Relaxed structures: Pm-3m KMgF3(110) on C2/m Ga2O3(100)

3 cells of KMgF3(110) on 4 of Ga2O3(100), with [1-10] along [001]; the film is strained by +4.0% and +2.6% in the plane and −1.9% along its normal. The learned potential PET-MAD placed the film on the substrate, for up to three pairs of terminations. DFT then relaxed up to 6 Å on each side of the interface, with the rest of the substrate held and the rest of the film rigid, and the same atoms of each slab alone.

The interface (63 F, 64 Ga, 21 K, 21 Mg and 96 O atoms), relaxed in r2SCAN+rVV10:
265
Lattice="0 5.807 0 -12.1587 0 0 0 0 56" pbc="T T F"
O -10.641 1.219 6.723
O -7.601 1.219 6.723
O -4.562 1.219 6.723
O -1.522 1.219 6.723
O -10.639 4.522 6.741
O -7.599 4.522 6.741
O -4.56 4.522 6.741
O -1.52 4.522 6.741
Ga -9.121 5.777 7
Ga -6.081 5.777 7
Ga -3.042 5.777 7
Ga -0.002 5.777 7
Ga -10.639 2.866 7.6
Ga -7.6 2.866 7.6
Ga -4.56 2.866 7.6
Ga -1.52 2.866 7.6
O -9.12 2.854 8.662
O -6.08 2.854 8.662
O -3.04 2.854 8.662
O 0 2.854 8.662
O -9.119 5.8 8.89
O -6.079 5.8 8.89
O -3.04 5.8 8.89
O 0 5.8 8.89
Ga -10.639 5.769 9.905
Ga -7.599 5.769 9.905
Ga -4.559 5.769 9.905
Ga -1.52 5.769 9.905
Ga -9.121 2.958 10.611
Ga -6.081 2.958 10.611
Ga -3.042 2.958 10.611
Ga -0.002 2.958 10.611
O -10.641 4.153 10.746
O -7.601 4.153 10.746
O -4.561 4.153 10.746
O -1.522 4.153 10.746
O -10.64 1.573 10.815
O -7.6 1.573 10.815
O -4.561 1.573 10.815
O -1.521 1.573 10.815
O -9.119 2.749 12.634
O -6.079 2.749 12.634
O -3.04 2.749 12.634
O 0 2.749 12.634
O -9.119 0.141 12.723
O -6.079 0.141 12.723
O -3.04 0.141 12.723
O 0 0.141 12.723
Ga -10.639 1.353 12.802
Ga -7.599 1.353 12.802
Ga -4.559 1.353 12.802
Ga -1.52 1.353 12.802
Ga -9.119 4.341 13.61
Ga -6.079 4.341 13.61
Ga -3.04 4.341 13.61
Ga 0 4.341 13.61
O -10.639 4.299 14.649
O -7.599 4.299 14.649
O -4.559 4.299 14.649
O -1.52 4.299 14.649
O -10.639 1.485 14.733
O -7.599 1.485 14.733
O -4.559 1.485 14.733
O -1.52 1.485 14.733
Ga -9.119 1.442 15.771
Ga -6.079 1.442 15.771
Ga -3.04 1.442 15.771
Ga 0 1.442 15.771
Ga -10.639 4.431 16.579
Ga -7.599 4.431 16.579
Ga -4.559 4.431 16.579
Ga -1.52 4.431 16.579
O -9.119 3.035 16.747
O -6.079 3.035 16.747
O -3.04 3.035 16.747
O 0 3.035 16.747
O -9.119 5.643 16.659
O -6.079 5.643 16.659
O -3.04 5.643 16.659
O 0 5.643 16.659
O -10.639 4.206 18.576
O -7.599 4.206 18.576
O -4.559 4.206 18.576
O -1.52 4.206 18.576
O -10.639 1.599 18.664
O -7.599 1.599 18.664
O -4.559 1.599 18.664
O -1.52 1.599 18.664
Ga -9.119 2.811 18.744
Ga -6.079 2.811 18.744
Ga -3.04 2.811 18.744
Ga 0 2.811 18.744
Ga -10.639 5.799 19.551
Ga -7.599 5.799 19.551
Ga -4.559 5.799 19.551
Ga -1.52 5.799 19.551
O -9.119 5.756 20.59
O -6.079 5.756 20.59
O -3.04 5.756 20.59
O 0 5.756 20.59
O -9.119 2.943 20.674
O -6.079 2.943 20.674
O -3.04 2.943 20.674
O 0 2.943 20.674
Ga -10.639 2.9 21.713
Ga -7.599 2.9 21.713
Ga -4.559 2.9 21.713
Ga -1.52 2.9 21.713
Ga -9.119 0.081 22.521
Ga -6.079 0.081 22.521
Ga -3.04 0.081 22.521
Ga 0 0.081 22.521
O -10.639 1.293 22.6
O -7.599 1.293 22.6
O -4.559 1.293 22.6
O -1.52 1.293 22.6
O -10.639 4.492 22.689
O -7.599 4.492 22.689
O -4.559 4.492 22.689
O -1.52 4.492 22.689
O -9.137 5.66 24.496
O -6.061 5.659 24.496
O -3.033 5.677 24.53
O -0.006 5.677 24.53
O -9.134 3.071 24.567
O -6.064 3.071 24.567
O -3.032 3.062 24.616
O -0.007 3.062 24.616
Ga -10.652 4.273 24.687
Ga -7.599 4.26 24.66
Ga -4.546 4.273 24.687
Ga -1.52 4.275 24.71
Ga -9.156 1.459 25.418
Ga -6.042 1.459 25.418
Ga -3.033 1.461 25.517
Ga -0.006 1.461 25.517
O -7.599 1.412 26.378
O -10.625 1.434 26.52
O -4.573 1.434 26.52
O -1.52 1.451 26.555
O -10.64 4.387 26.621
O -7.599 4.397 26.565
O -4.558 4.387 26.621
O -1.52 4.396 26.655
Ga -9.102 4.349 27.621
Ga -6.096 4.349 27.621
Ga -12.148 4.394 27.689
Ga -3.05 4.394 27.689
Ga -7.599 1.392 28.234
Ga -10.607 1.463 28.471
Ga -4.591 1.463 28.47
Ga -1.52 1.484 28.495
O -9.027 2.73 28.521
O -6.171 2.73 28.52
O -9.07 0.129 28.601
O -6.128 0.129 28.601
O -12.135 0.189 28.638
O -3.063 0.189 28.637
O -12.114 2.785 28.628
O -3.083 2.785 28.628
F -10.19 1.587 30.437
F -5.008 1.587 30.437
F -1.52 1.584 30.483
K -7.598 3.079 31.127
K -11.792 3.137 31.448
K -3.406 3.137 31.448
F -7.599 0.275 31.499
Mg -9.672 0.255 31.659
Mg -5.526 0.255 31.659
Mg -1.52 0.228 31.787
F -11.695 5.769 31.804
F -3.502 5.769 31.804
F -9.522 4.409 32.705
F -5.676 4.41 32.706
F -1.52 4.411 32.867
F -9.607 1.566 33.074
F -5.591 1.567 33.074
F -1.52 1.589 33.142
K -7.599 0.225 34.334
Mg -9.604 3.126 34.293
F -7.599 3.14 34.346
Mg -5.594 3.126 34.293
F -11.634 3.16 34.332
F -3.564 3.16 34.332
K -11.633 0.244 34.414
K -3.565 0.244 34.414
Mg -1.52 3.129 34.368
F -9.621 4.642 35.637
F -5.577 4.642 35.637
F -1.52 4.632 35.683
F -9.629 1.728 35.752
F -5.569 1.727 35.752
F -1.52 1.735 35.783
F -11.652 0.24 37.096
Mg -9.626 0.24 37.096
F -7.599 0.24 37.096
Mg -5.573 0.24 37.096
F -3.546 0.24 37.096
Mg -1.52 0.24 37.096
K -11.652 3.144 37.096
K -7.599 3.144 37.096
K -3.546 3.144 37.096
F -9.626 1.692 38.466
F -5.573 1.692 38.466
F -1.52 1.692 38.466
F -9.626 4.596 38.466
F -5.573 4.596 38.466
F -1.52 4.596 38.466
K -11.652 0.24 39.837
K -7.599 0.24 39.837
K -3.546 0.24 39.837
F -11.652 3.144 39.837
Mg -9.626 3.144 39.837
F -7.599 3.144 39.837
Mg -5.573 3.144 39.837
F -3.546 3.144 39.837
Mg -1.52 3.144 39.837
F -9.626 1.692 41.207
F -5.573 1.692 41.207
F -1.52 1.692 41.207
F -9.626 4.596 41.207
F -5.573 4.596 41.207
F -1.52 4.596 41.207
F -11.652 0.24 42.578
Mg -9.626 0.24 42.578
F -7.599 0.24 42.578
Mg -5.573 0.24 42.578
F -3.546 0.24 42.578
Mg -1.52 0.24 42.578
K -11.652 3.144 42.578
K -7.599 3.144 42.578
K -3.546 3.144 42.578
F -9.626 1.692 43.948
F -5.573 1.692 43.948
F -1.52 1.692 43.948
F -9.626 4.596 43.948
F -5.573 4.596 43.948
F -1.52 4.596 43.948
K -11.652 0.196 45.305
K -7.599 0.196 45.305
K -3.546 0.196 45.305
Mg -9.625 3.13 45.344
Mg -5.572 3.13 45.344
Mg -1.519 3.13 45.344
F -11.652 3.158 45.339
F -7.599 3.158 45.339
F -3.546 3.158 45.339
F -9.628 1.583 46.562
F -5.575 1.583 46.562
F -1.522 1.583 46.562
F -9.627 4.448 46.877
F -5.574 4.448 46.877
F -1.521 4.448 46.877
Mg -9.626 0.289 47.985
Mg -5.573 0.289 47.985
Mg -1.52 0.289 47.985
F -11.652 0.032 48.062
F -7.599 0.032 48.062
F -3.546 0.032 48.062
K -11.652 2.953 48.273
K -7.599 2.953 48.273
K -3.546 2.953 48.273
F -9.626 1.659 49.256
F -5.573 1.659 49.256
F -1.52 1.659 49.256

The strained slab of Pm-3m KMgF3(110) alone (63 F, 21 K and 21 Mg atoms), relaxed in r2SCAN+rVV10:
105
Lattice="0 5.807 0 -12.1587 0 0 0 0 32" pbc="T T F"
F -9.626 1.668 6.594
F -5.573 1.669 6.593
F -1.521 1.669 6.594
K -11.653 2.951 7.544
K -7.6 2.953 7.54
K -3.547 2.953 7.542
F -11.653 0.044 7.787
F -7.599 0.043 7.786
F -3.547 0.043 7.785
Mg -9.626 0.289 7.85
Mg -5.573 0.29 7.849
Mg -1.521 0.289 7.849
F -9.626 4.428 8.922
F -5.573 4.429 8.924
F -1.521 4.428 8.923
F -9.626 1.557 9.298
F -5.573 1.558 9.297
F -1.522 1.558 9.297
K -11.653 0.213 10.531
K -7.599 0.211 10.53
K -3.547 0.208 10.529
Mg -9.626 3.137 10.478
Mg -5.573 3.137 10.479
Mg -1.52 3.137 10.479
F -11.652 3.158 10.484
F -7.599 3.159 10.485
F -3.547 3.16 10.485
F -9.626 4.646 11.813
F -5.573 4.646 11.814
F -1.52 4.646 11.814
F -9.626 1.748 11.933
F -5.573 1.747 11.933
F -1.52 1.747 11.933
F -11.652 0.25 13.254
Mg -9.625 0.25 13.254
F -7.599 0.25 13.254
Mg -5.572 0.25 13.254
F -3.546 0.25 13.254
Mg -1.52 0.25 13.254
K -11.652 3.154 13.254
K -7.599 3.154 13.254
K -3.546 3.154 13.254
F -9.625 1.702 14.624
F -5.572 1.702 14.624
F -1.52 1.702 14.624
F -9.625 4.605 14.624
F -5.572 4.605 14.624
F -1.52 4.605 14.624
K -11.652 0.25 15.995
K -7.599 0.25 15.995
K -3.546 0.25 15.995
F -11.652 3.154 15.995
Mg -9.625 3.154 15.995
F -7.599 3.154 15.995
Mg -5.572 3.154 15.995
F -3.546 3.154 15.995
Mg -1.52 3.154 15.995
F -9.625 1.702 17.365
F -5.572 1.702 17.365
F -1.52 1.702 17.365
F -9.625 4.605 17.365
F -5.572 4.605 17.365
F -1.52 4.605 17.365
F -11.652 0.25 18.736
Mg -9.625 0.25 18.736
F -7.599 0.25 18.736
Mg -5.572 0.25 18.736
F -3.546 0.25 18.736
Mg -1.52 0.25 18.736
K -11.652 3.154 18.736
K -7.599 3.154 18.736
K -3.546 3.154 18.736
F -9.625 1.702 20.106
F -5.572 1.702 20.106
F -1.52 1.702 20.106
F -9.625 4.605 20.106
F -5.572 4.605 20.106
F -1.52 4.605 20.106
K -11.651 0.205 21.463
K -7.598 0.205 21.463
K -3.546 0.205 21.463
Mg -9.624 3.14 21.502
Mg -5.572 3.14 21.502
Mg -1.519 3.14 21.502
F -11.652 3.167 21.497
F -7.599 3.167 21.497
F -3.546 3.167 21.497
F -9.627 1.593 22.72
F -5.574 1.593 22.72
F -1.522 1.593 22.72
F -9.627 4.457 23.035
F -5.574 4.457 23.035
F -1.521 4.457 23.035
Mg -9.625 0.298 24.143
Mg -5.573 0.298 24.143
Mg -1.52 0.298 24.143
F -11.652 0.041 24.22
F -7.599 0.041 24.22
F -3.546 0.041 24.22
K -11.652 2.962 24.431
K -7.599 2.962 24.431
K -3.546 2.962 24.431
F -9.626 1.668 25.414
F -5.573 1.668 25.414
F -1.52 1.668 25.414
